Relaxed structures: R-3m Y2C(0001) on P63/mcm Hf5Si3(10-11)

12 cells of Y2C(0001) on 2 of Hf5Si3(10-11), with [41-50] along [11-2-3]; the film is strained by +1.9% and −0.9% in the plane and −0.1% along its normal. The learned potential PET-MAD placed the film on the substrate, for up to three pairs of terminations. DFT then relaxed up to 6 Å on each side of the interface, with the rest of the substrate held and the rest of the film rigid, and the same atoms of each slab alone.

The interface (24 C, 60 Hf, 36 Si and 48 Y atoms), relaxed in r2SCAN+rVV10:
168
Lattice="-3.9229 8.7142 0 -11.7687 -8.7142 0 0 0 38.4" pbc="T T F"
Hf -11.585 -3.319 7.586
Hf -7.662 5.395 7.586
Si -13.338 -1.383 7.863
Si -5.493 -1.383 7.863
Hf -8.86 -5.023 8.495
Hf -4.937 3.691 8.495
Hf -10.954 -0.578 8.647
Hf -3.108 -0.578 8.647
Si -6.265 -4.1 8.794
Hf -7.963 -1.874 8.751
Si -2.342 4.614 8.794
Hf -4.04 6.84 8.751
Si -8.685 0.642 9.429
Si -0.839 0.642 9.429
Hf -13.762 0.699 9.422
Hf -5.916 0.699 9.422
Hf -11.772 -5.379 9.58
Hf -7.849 3.335 9.58
Si -10.228 -3.049 9.831
Si -6.305 5.665 9.831
Hf -10.795 2.039 10.441
Hf -2.949 2.039 10.441
Hf -12.742 -2.348 10.503
Hf -4.897 -2.348 10.503
Si -9.395 -5.935 11.038
Si -5.472 2.779 11.038
Hf -7.833 -3.619 11.073
Hf -3.91 5.095 11.073
Si -14.885 -0.992 11.408
Si -7.039 -0.992 11.408
Hf -9.797 -1.042 11.539
Hf -1.951 -1.042 11.539
Hf -11.768 -7.066 11.845
Hf -7.845 1.648 11.845
Si -13.302 -4.788 11.924
Si -9.379 3.927 11.924
Hf -10.785 -4.063 12.54
Hf -12.77 0.321 12.518
Hf -4.924 0.321 12.518
Hf -6.862 4.651 12.54
Si -10.237 1.041 13.134
Si -2.391 1.041 13.134
Hf -7.846 -5.356 13.245
Hf -3.923 3.358 13.245
Hf -13.75 -2.736 13.6
Si -8.705 -2.736 13.6
Hf -5.904 -2.736 13.6
Si -4.782 5.978 13.6
Hf -7.846 -0.116 13.954
Hf -3.923 8.598 13.954
Si -10.237 -6.513 14.066
Si -6.314 2.201 14.066
Hf -12.764 -5.756 14.687
Hf -10.789 -1.408 14.681
Hf -2.948 -1.421 14.684
Hf -8.839 2.952 14.707
Si -13.331 -0.708 15.277
Si -5.479 -0.711 15.278
Hf -11.776 1.603 15.33
Hf -3.928 1.603 15.329
Hf -9.816 -4.412 15.664
Hf -5.902 4.292 15.679
Si -7.053 -4.521 15.892
Si -3.131 4.216 15.853
Hf -3.938 6.833 16.137
Hf -7.834 -1.882 16.156
Si -9.385 0.478 16.221
Si -1.537 0.489 16.167
Hf -10.792 -7.472 16.71
Hf -6.86 1.24 16.738
Hf -12.792 -3.12 16.809
Hf -4.946 -3.146 16.844
Si -10.219 -2.396 17.394
Si -6.32 6.308 17.406
Hf -11.806 -0.091 17.486
Hf -3.947 -0.093 17.484
Si -8.713 -6.033 17.655
Si -4.763 2.661 17.659
Hf -2.034 2.519 17.873
Hf -9.909 2.494 17.975
Si -14.177 -1.282 18.372
Si -6.332 -1.3 18.416
Hf -7.998 -3.598 18.577
Hf -4.108 5.141 18.556
Hf -10.948 -4.885 18.729
Hf -6.982 3.791 18.713
Hf -0.963 -0.365 18.81
Hf -8.814 -0.377 18.874
Si -13.407 -4.12 19.482
Hf -13.734 1.126 19.549
Hf -11.701 -1.971 19.565
Hf -3.858 -1.882 19.603
Hf -5.72 1.033 19.591
Si -9.393 4.603 19.622
Si -3.028 0.902 19.9
Si -11.043 0.642 19.995
Y -12.505 -6.9 21.931
Y -6.628 -2.411 21.949
Y -4.046 3.246 21.922
Y -9.627 -4.698 22.026
Y -10.245 2.632 21.996
Y -4.369 6.957 22.03
Y -7.28 4.707 22.055
Y -12.882 -3.279 22.23
Y -9.931 -1.072 22.204
Y -3.728 -0.321 22.301
Y -13.129 0.306 22.291
Y -7.051 1.12 22.257
C -7.542 -4.44 23.329
C -1.978 3.467 23.38
C -5.215 4.954 23.376
C -10.461 -6.628 23.474
C -10.801 -3.051 23.531
C -4.603 -2.308 23.499
C -14.086 -1.595 23.517
C -7.866 -0.83 23.51
C -1.6 -0.135 23.498
C -8.227 2.8 23.46
C -11.129 0.595 23.617
C -4.947 1.341 23.558
Y -9.417 4.516 24.719
Y -3.205 5.178 24.742
Y -11.666 -5.001 24.773
Y -8.701 -2.806 24.758
Y -15.283 0.152 24.788
Y -9.073 0.894 24.839
Y -2.817 1.617 24.764
Y -12.315 2.371 24.762
Y -6.103 3.076 24.776
Y -6.41 6.636 24.767
Y -11.981 -1.358 24.884
Y -5.808 -0.622 24.851
Y -10.502 -6.657 28.17
Y -7.56 -4.479 28.17
Y -10.829 -3.027 28.17
Y -4.617 -2.3 28.17
Y -14.098 -1.574 28.17
Y -7.887 -0.848 28.17
Y -1.675 -0.122 28.17
Y -11.156 0.604 28.17
Y -4.944 1.331 28.17
Y -8.213 2.783 28.17
Y -2.002 3.509 28.17
Y -5.271 4.961 28.17
C -11.697 -4.963 29.552
C -8.755 -2.784 29.552
C -12.024 -1.332 29.552
C -5.813 -0.606 29.552
C -15.293 0.12 29.552
C -9.082 0.846 29.552
C -2.871 1.572 29.552
C -12.351 2.299 29.552
C -6.14 3.025 29.552
C -9.409 4.477 29.552
C -3.198 5.203 29.552
C -6.467 6.656 29.552
Y -12.573 -6.9 30.838
Y -9.631 -4.722 30.838
Y -12.9 -3.27 30.838
Y -6.689 -2.543 30.838
Y -9.958 -1.091 30.838
Y -3.747 -0.365 30.838
Y -13.227 0.361 30.838
Y -7.016 1.088 30.838
Y -10.285 2.54 30.838
Y -4.074 3.266 30.838
Y -7.343 4.718 30.838
Y -4.401 6.897 30.838

The strained slab of R-3m Y2C(0001) alone (24 C and 48 Y atoms), relaxed in r2SCAN+rVV10:
72
Lattice="-3.9229 8.7142 0 -11.7687 -8.7142 0 0 0 22.4" pbc="T T F"
Y -12.531 -6.909 6.92
Y -9.589 -4.731 6.92
Y -12.858 -3.278 6.92
Y -6.646 -2.552 6.921
Y -9.915 -1.1 6.921
Y -3.704 -0.374 6.92
Y -13.184 0.353 6.92
Y -6.973 1.079 6.921
Y -10.242 2.531 6.921
Y -4.031 3.257 6.92
Y -7.3 4.71 6.921
Y -4.358 6.888 6.92
C -10.458 -6.656 8.12
C -7.516 -4.478 8.12
C -10.785 -3.026 8.12
C -4.574 -2.299 8.12
C -14.054 -1.573 8.12
C -7.843 -0.847 8.12
C -1.631 -0.121 8.119
C -11.112 0.605 8.12
C -4.901 1.332 8.12
C -8.17 2.784 8.12
C -1.958 3.51 8.12
C -5.227 4.963 8.119
Y -11.661 -4.968 9.58
Y -8.719 -2.789 9.58
Y -11.988 -1.337 9.58
Y -5.776 -0.61 9.58
Y -15.257 0.116 9.58
Y -9.045 0.842 9.58
Y -2.834 1.568 9.58
Y -12.315 2.294 9.58
Y -6.103 3.021 9.58
Y -9.372 4.473 9.58
Y -3.161 5.199 9.58
Y -6.43 6.651 9.58
Y -10.473 -6.69 12.886
Y -7.53 -4.512 12.886
Y -10.799 -3.059 12.886
Y -4.588 -2.333 12.886
Y -14.069 -1.607 12.886
Y -7.857 -0.881 12.886
Y -1.646 -0.155 12.886
Y -11.126 0.572 12.886
Y -4.915 1.298 12.886
Y -8.184 2.75 12.886
Y -1.973 3.476 12.886
Y -5.242 4.929 12.886
C -11.668 -4.996 14.269
C -8.726 -2.817 14.269
C -11.995 -1.365 14.269
C -5.784 -0.639 14.269
C -15.264 0.087 14.269
C -9.053 0.814 14.269
C -2.842 1.54 14.269
C -12.322 2.266 14.269
C -6.111 2.992 14.269
C -9.38 4.445 14.269
C -3.168 5.171 14.269
C -6.438 6.623 14.269
Y -12.544 -6.933 15.555
Y -9.602 -4.755 15.555
Y -12.871 -3.302 15.555
Y -6.66 -2.576 15.555
Y -9.929 -1.124 15.555
Y -3.717 -0.397 15.555
Y -13.198 0.329 15.555
Y -6.986 1.055 15.555
Y -10.255 2.507 15.555
Y -4.044 3.233 15.555
Y -7.313 4.686 15.555
Y -4.371 6.864 15.555

The interface (24 C, 60 Hf, 36 Si and 48 Y atoms), relaxed in r2SCAN+rVV10:
168
Lattice="-3.9229 8.7142 0 -11.7687 -8.7142 0 0 0 38.4" pbc="T T F"
Hf -8.777 -5.093 7.683
Hf -4.854 3.621 7.683
Si -6.31 -4.177 8.099
Hf -7.783 -1.857 8.081
Si -2.387 4.537 8.099
Hf -3.86 6.858 8.081
Hf -11.746 -5.371 8.649
Hf -13.703 0.719 8.623
Si -8.589 0.679 8.561
Hf -5.857 0.719 8.623
Si -0.743 0.679 8.561
Hf -7.823 3.343 8.649
Si -10.193 -3.138 8.93
Si -6.27 5.577 8.93
Hf -12.757 -2.307 9.591
Hf -4.911 -2.307 9.591
Hf -10.786 2.002 9.562
Hf -2.94 2.002 9.562
Si -9.396 -5.915 10.198
Si -5.473 2.799 10.198
Hf -7.844 -3.591 10.293
Hf -3.921 5.123 10.293
Si -14.861 -0.99 10.595
Hf -9.814 -1.015 10.572
Si -7.015 -0.99 10.595
Hf -1.969 -1.015 10.572
Hf -11.759 -7.058 10.985
Si -13.299 -4.772 11.008
Hf -7.836 1.657 10.985
Si -9.376 3.942 11.008
Hf -10.793 -4.042 11.673
Hf -12.763 0.316 11.681
Hf -4.917 0.316 11.681
Hf -6.87 4.673 11.673
Si -10.231 1.048 12.274
Si -2.385 1.048 12.274
Hf -7.834 -5.344 12.4
Hf -3.912 3.37 12.4
Hf -13.741 -2.734 12.733
Si -8.701 -2.723 12.747
Hf -5.895 -2.734 12.733
Si -4.778 5.991 12.747
Hf -7.846 -0.116 13.096
Hf -3.923 8.598 13.096
Si -10.237 -6.513 13.208
Si -6.314 2.201 13.208
Hf -12.759 -5.782 13.795
Hf -10.778 -1.398 13.816
Hf -2.932 -1.398 13.816
Hf -8.836 2.932 13.795
Si -13.301 -0.667 14.403
Si -5.455 -0.667 14.403
Hf -11.766 1.639 14.516
Hf -3.916 1.639 14.513
Si -6.999 -4.473 14.901
Hf -9.818 -4.424 14.871
Hf -5.871 4.278 14.858
Si -3.055 4.252 14.866
Hf -7.875 -1.84 15.205
Hf -3.957 6.875 15.201
Si -9.396 0.481 15.343
Si -1.542 0.486 15.335
Hf -10.798 -7.479 15.902
Hf -4.93 -3.125 15.948
Hf -6.875 1.222 15.892
Hf -12.789 -3.111 15.986
Si -10.283 -2.351 16.564
Si -6.338 6.289 16.602
Hf -3.894 -0.069 16.688
Hf -11.771 -0.019 16.728
Si -8.737 -6.112 16.936
Si -4.805 2.546 16.939
Hf -9.828 2.52 17.054
Hf -1.959 2.514 17.064
Si -14.19 -1.16 17.341
Si -6.321 -1.178 17.319
Hf -3.909 5.137 17.304
Hf -7.882 -3.523 17.368
Hf -10.824 -4.833 17.987
Hf -6.946 3.795 17.966
Hf -8.872 -0.472 18.099
Hf -1.023 -0.479 18.097
Si -9.457 4.53 18.79
Si -13.353 -4.203 18.879
Hf -11.933 -1.862 18.914
Hf -3.987 -1.911 18.926
Hf -13.832 0.926 18.946
Hf -5.988 0.844 18.98
Si -3.213 0.698 19.279
Si -11.001 0.785 19.341
Hf -8.078 -5.339 19.448
Hf -3.978 3.306 19.387
Si -5.551 5.558 19.449
Si -9.472 -2.942 19.666
Hf -6.84 -2.011 19.787
Hf -3.047 6.614 19.775
Y -8.371 4.547 21.826
Y -10.539 -5 21.909
Y -8.012 0.749 21.91
Y -1.766 1.511 21.877
Y -13.795 -3.632 22.047
Y -10.892 -1.367 21.984
Y -4.746 -0.546 21.969
Y -5.449 6.69 22.042
Y -14.118 0.111 22.084
Y -11.268 2.174 22.122
Y -5.156 3.049 22.075
Y -7.77 -2.976 22.229
C -9.163 2.558 23.232
C -3.294 6.856 23.25
C -11.482 -6.912 23.28
C -11.762 -3.319 23.33
C -2.653 -0.31 23.328
C -2.989 3.222 23.324
C -6.283 4.739 23.346
C -5.588 -2.565 23.363
C -8.903 -1.093 23.388
C -12.12 0.324 23.445
C -5.964 1.095 23.37
C -8.547 -4.798 23.503
Y -12.669 -5.275 24.639
Y -0.585 -0.126 24.646
Y -7.178 2.78 24.632
Y -9.438 -6.693 24.749
Y -6.409 -4.526 24.71
Y -9.789 -3.074 24.748
Y -3.563 -2.305 24.661
Y -12.982 -1.636 24.688
Y -6.799 -0.855 24.668
Y -10.037 0.559 24.703
Y -3.853 1.333 24.668
Y -4.194 4.94 24.663
Y -11.522 -6.929 28.043
Y -8.58 -4.75 28.043
Y -11.849 -3.298 28.043
Y -5.638 -2.572 28.043
Y -8.907 -1.12 28.043
Y -2.696 -0.393 28.043
Y -12.176 0.333 28.043
Y -5.965 1.059 28.043
Y -9.234 2.511 28.043
Y -3.023 3.237 28.043
Y -6.292 4.69 28.043
Y -3.35 6.868 28.043
C -9.449 -6.687 29.426
C -12.718 -5.235 29.426
C -6.507 -4.508 29.426
C -9.776 -3.056 29.426
C -3.565 -2.33 29.426
C -13.045 -1.604 29.426
C -6.834 -0.877 29.426
C -0.622 -0.151 29.426
C -10.103 0.575 29.426
C -3.891 1.301 29.426
C -7.16 2.753 29.426
C -4.218 4.932 29.426
Y -10.652 -4.993 30.712
Y -13.921 -3.541 30.712
Y -7.709 -2.815 30.712
Y -10.979 -1.362 30.712
Y -4.767 -0.636 30.712
Y -14.248 0.09 30.712
Y -8.036 0.816 30.712
Y -1.825 1.542 30.712
Y -11.305 2.268 30.712
Y -5.094 2.995 30.712
Y -8.363 4.447 30.712
Y -5.421 6.625 30.712

The interface (24 C, 60 Hf, 36 Si and 48 Y atoms), relaxed in r2SCAN+rVV10:
168
Lattice="-3.9229 8.7142 0 -11.7687 -8.7142 0 0 0 38.4" pbc="T T F"
Si -8.719 0.913 7.693
Si -0.873 0.913 7.693
Hf -11.89 -5.22 7.985
Hf -13.945 0.545 7.984
Hf -6.099 0.545 7.984
Hf -7.967 3.494 7.985
Si -10.235 -3.147 8.278
Si -6.312 5.567 8.278
Hf -10.803 1.964 8.905
Hf -2.957 1.964 8.905
Hf -12.569 -2.261 9.105
Hf -4.723 -2.261 9.105
Si -9.416 -5.854 9.218
Hf -7.724 -3.551 9.18
Si -5.493 2.86 9.218
Hf -3.801 5.163 9.18
Hf -9.711 -0.956 9.699
Hf -1.866 -0.956 9.699
Si -14.832 -1.067 9.946
Si -6.986 -1.067 9.946
Hf -11.755 -7.037 10.188
Si -13.319 -4.733 10.205
Hf -7.832 1.678 10.188
Si -9.396 3.981 10.205
Hf -10.798 -4.056 10.931
Hf -12.77 0.349 10.889
Hf -4.924 0.349 10.889
Hf -6.875 4.658 10.931
Hf -7.852 -5.316 11.51
Si -10.233 1.035 11.476
Si -2.387 1.035 11.476
Hf -3.929 3.398 11.51
Si -8.663 -2.691 11.834
Si -4.74 6.023 11.834
Hf -13.738 -2.754 11.97
Hf -5.892 -2.754 11.97
Hf -7.857 -0.081 12.324
Hf -3.934 8.633 12.324
Si -10.227 -6.49 12.404
Si -6.304 2.224 12.404
Hf -12.759 -5.782 12.975
Hf -10.778 -1.398 12.996
Hf -2.932 -1.398 12.996
Hf -8.836 2.932 12.975
Si -13.301 -0.667 13.583
Si -5.455 -0.667 13.583
Hf -11.769 1.65 13.694
Hf -3.923 1.65 13.694
Hf -9.787 -4.444 14.049
Si -6.987 -4.444 14.049
Hf -5.865 4.27 14.049
Si -3.064 4.27 14.049
Hf -7.846 -1.824 14.403
Hf -3.923 6.89 14.403
Si -9.382 0.458 14.538
Si -1.543 0.473 14.535
Hf -10.788 -7.477 15.146
Hf -12.772 -3.078 15.082
Hf -4.919 -3.111 15.092
Hf -6.863 1.225 15.171
Si -10.252 -2.357 15.708
Si -6.336 6.346 15.707
Hf -11.774 -0.08 15.844
Hf -3.937 -0.093 15.849
Hf -9.82 2.552 16.087
Hf -1.995 2.565 16.103
Si -8.668 -6.184 16.246
Si -4.74 2.537 16.237
Hf -7.871 -3.563 16.561
Si -14.144 -1.197 16.628
Si -6.295 -1.247 16.631
Hf -3.97 5.18 16.582
Hf -10.809 -4.786 17.069
Hf -0.985 -0.501 17.209
Hf -6.836 3.916 17.174
Hf -8.825 -0.534 17.257
Si -13.303 -4.058 17.665
Si -9.377 4.574 17.683
Hf -11.777 -1.756 18.098
Hf -3.899 -1.802 18.11
Hf -5.803 0.785 18.28
Hf -13.679 0.861 18.339
Si -10.898 0.843 18.35
Si -3.038 0.813 18.394
Hf -12.52 -6.563 18.914
Hf -7.646 -5.329 18.865
Si -9.418 -3.066 18.879
Hf -8.598 2.093 18.928
Hf -3.606 3.414 18.909
Si -5.487 5.599 19.035
Hf -6.748 -2.288 19.13
Hf -14.718 -2.146 19.115
Si -10.185 -5.444 19.634
Si -6.075 3.007 19.756
Hf -8.144 4.723 19.934
Hf -12.193 -3.773 19.98
Y -0.944 -0.169 21.836
Y -4.27 1.357 21.835
Y -9.903 -3.114 21.927
Y -13.373 -1.545 21.944
Y -10.436 0.613 21.853
Y -4.616 4.902 21.887
Y -9.813 -6.719 22.045
Y -7.123 -0.816 22.029
Y -13.17 -5.384 22.075
Y -6.765 -4.506 22.074
Y -3.975 -2.186 22.065
Y -7.531 2.69 22.17
C -12.146 -3.341 23.068
C -9.229 -1.088 23.203
C -3.018 -0.342 23.198
C -11.865 -7.013 23.34
C -12.461 0.326 23.253
C -3.429 3.207 23.338
C -6.657 4.727 23.337
C -3.694 6.895 23.251
C -8.894 -4.755 23.398
C -6.281 1.019 23.372
C -6 -2.508 23.472
C -9.601 2.465 23.451
Y -11.285 -1.402 24.527
Y -10.998 -4.995 24.617
Y -14.595 0.042 24.648
Y -2.191 1.5 24.64
Y -2.521 5.168 24.574
Y -5.735 6.648 24.597
Y -8.04 -2.801 24.698
Y -5.071 -0.595 24.701
Y -8.403 0.763 24.7
Y -11.643 2.228 24.689
Y -5.425 3.002 24.675
Y -8.701 4.476 24.716
Y -11.831 -6.924 28.009
Y -8.889 -4.746 28.009
Y -12.158 -3.293 28.009
Y -5.947 -2.567 28.009
Y -9.216 -1.115 28.009
Y -3.005 -0.389 28.009
Y -12.485 0.338 28.009
Y -6.274 1.064 28.009
Y -9.543 2.516 28.009
Y -3.332 3.242 28.009
Y -6.601 4.695 28.009
Y -3.659 6.873 28.009
C -10.963 -4.988 29.392
C -8.021 -2.809 29.392
C -11.29 -1.357 29.392
C -5.078 -0.631 29.392
C -14.559 0.096 29.392
C -8.347 0.822 29.392
C -2.136 1.548 29.392
C -11.617 2.274 29.392
C -5.405 3 29.392
C -8.674 4.453 29.392
C -2.463 5.179 29.392
C -5.732 6.631 29.392
Y -9.76 -6.681 30.678
Y -13.029 -5.229 30.678
Y -6.818 -4.503 30.678
Y -10.087 -3.05 30.678
Y -3.876 -2.324 30.678
Y -13.356 -1.598 30.678
Y -7.145 -0.872 30.678
Y -0.933 -0.146 30.678
Y -10.414 0.581 30.678
Y -4.203 1.307 30.678
Y -7.472 2.759 30.678
Y -4.529 4.938 30.678
